Relaxed surfaces of BaSnCdTe4 (Ama2)

Miller indices refer to the conventional cell with roughly a = 12.0 Å, b = 11.9 Å, c = 7.3 Å. A slab's termination, or an adsorbate's site, needn't be the most stable one. Unless it was free, the lattice is the bulk crystal's, which may come from another functional.

A (110) slab (6 Ba, 6 Cd, 6 Sn and 24 Te atoms), relaxed in r2SCAN+rVV10:
42
Lattice="7.2859 0 0 0 17.1204 0 0 0 27.5749" pbc="T T F"
Te 1.727 6.319 7.7
Te 4.863 2.854 7.944
Te 5.378 11.292 7.987
Te 2.001 14.339 7.97
Sn 3.152 4.655 9.213
Cd 7.177 13.051 9.303
Ba 6.995 8.414 9.521
Sn 3.607 12.723 9.535
Ba 3.402 0.077 9.644
Cd 6.318 3.41 10.304
Te 1.709 2.926 10.924
Te 4.992 5.868 10.984
Te 1.676 11.307 10.969
Te 5.279 14.403 11.003
Te 5.038 1.621 12.299
Te 1.465 7.077 12.302
Te 5.558 10.164 12.27
Te 1.496 15.724 12.268
Cd 3.007 9.366 13.001
Sn 7.009 0.28 13.623
Ba 3.329 4.376 13.787
Ba 7.157 12.936 13.787
Sn 7.009 8.471 13.952
Cd 3.007 16.506 14.574
Te 1.465 1.674 15.273
Te 5.038 7.13 15.276
Te 1.496 10.148 15.307
Te 5.558 15.708 15.305
Te 4.992 2.883 16.591
Te 5.279 11.468 16.572
Te 1.676 14.565 16.606
Te 1.709 5.825 16.65
Cd 6.318 5.341 17.271
Ba 3.402 8.674 17.931
Sn 3.607 13.149 18.04
Ba 6.995 0.337 18.054
Cd 7.177 12.821 18.272
Sn 3.152 4.096 18.362
Te 4.863 5.897 19.631
Te 2.001 11.532 19.605
Te 5.378 14.58 19.588
Te 1.727 2.432 19.875

A (111) slab (4 Ba, 4 Cd, 4 Sn and 16 Te atoms), relaxed in r2SCAN+rVV10 with the first 9 atoms held:
28
Lattice="7.0453 0 0 3.278 13.6579 0 0 0 26.984" pbc="T T F"
Te 3.932 0.635 11.476
Te 1.886 7.419 11.563
Cd 3.712 9.092 13.034
Te 3.932 4.478 13.448
Te 8.931 11.262 13.536
Ba 7.452 5.178 14.008
Cd 3.564 1.703 14.125
Te 0.637 1.639 14.251
Te 5.809 8.264 14.647
Te 7.188 7.662 7.838
Te 4.04 4.522 8.626
Ba 3.71 8.076 8.609
Te 9.118 11.227 8.824
Cd 6.713 5.277 9.135
Sn 7.623 9.387 10.107
Te 7.556 3.326 10.849
Te 5.166 10.281 10.798
Sn 3.306 3.319 10.995
Ba 3.613 13.42 11.312
Sn 9.916 13.077 15.531
Te 1.994 7.501 16.226
Te 4.284 0.479 16.503
Ba 7.274 10.65 16.79
Sn 4.61 7.146 16.891
Te 5.569 4.545 17.064
Te 3.877 11.45 17.434
Cd 7.391 6.382 18.162
Te 5.661 8.373 19.145

A (100) slab (4 Ba, 4 Cd, 4 Sn and 16 Te atoms), relaxed in r2SCAN+rVV10 with the first 6 atoms held:
28
Lattice="7.0453 0 0 -0.4893 12.4726 0 0 0 27.951" pbc="T T F"
Te 3.443 0.316 13.098
Te 6.721 6.552 13.098
Ba 6.963 0.137 13.975
Ba 3.195 6.373 13.975
Te 1.397 3.335 14.853
Te 4.675 9.572 14.853
Ba 3.091 6.267 8.472
Te 3.687 0.423 8.779
Te 6.621 6.5 8.769
Te -0.353 10.839 10.739
Te -0.062 1.908 10.757
Cd 2.542 11.032 10.8
Sn 2.692 1.807 10.886
Sn 6.074 8.223 10.975
Te 3.261 8.338 11.027
Te 3.468 4.432 11.146
Cd 6.393 4.572 11.089
Te 0.932 11.026 16.657
Te 5.234 1.093 16.919
Sn 3.612 11.015 16.945
Sn 0.292 4.686 17.036
Cd 3.178 2.956 17.061
Te 1.48 7.17 17.122
Cd 5.99 8.306 17.063
Te 4.697 5.436 17.165
Te 1.32 3.232 19.201
Te 4.57 9.728 19.193
Ba -0.281 12.451 19.342
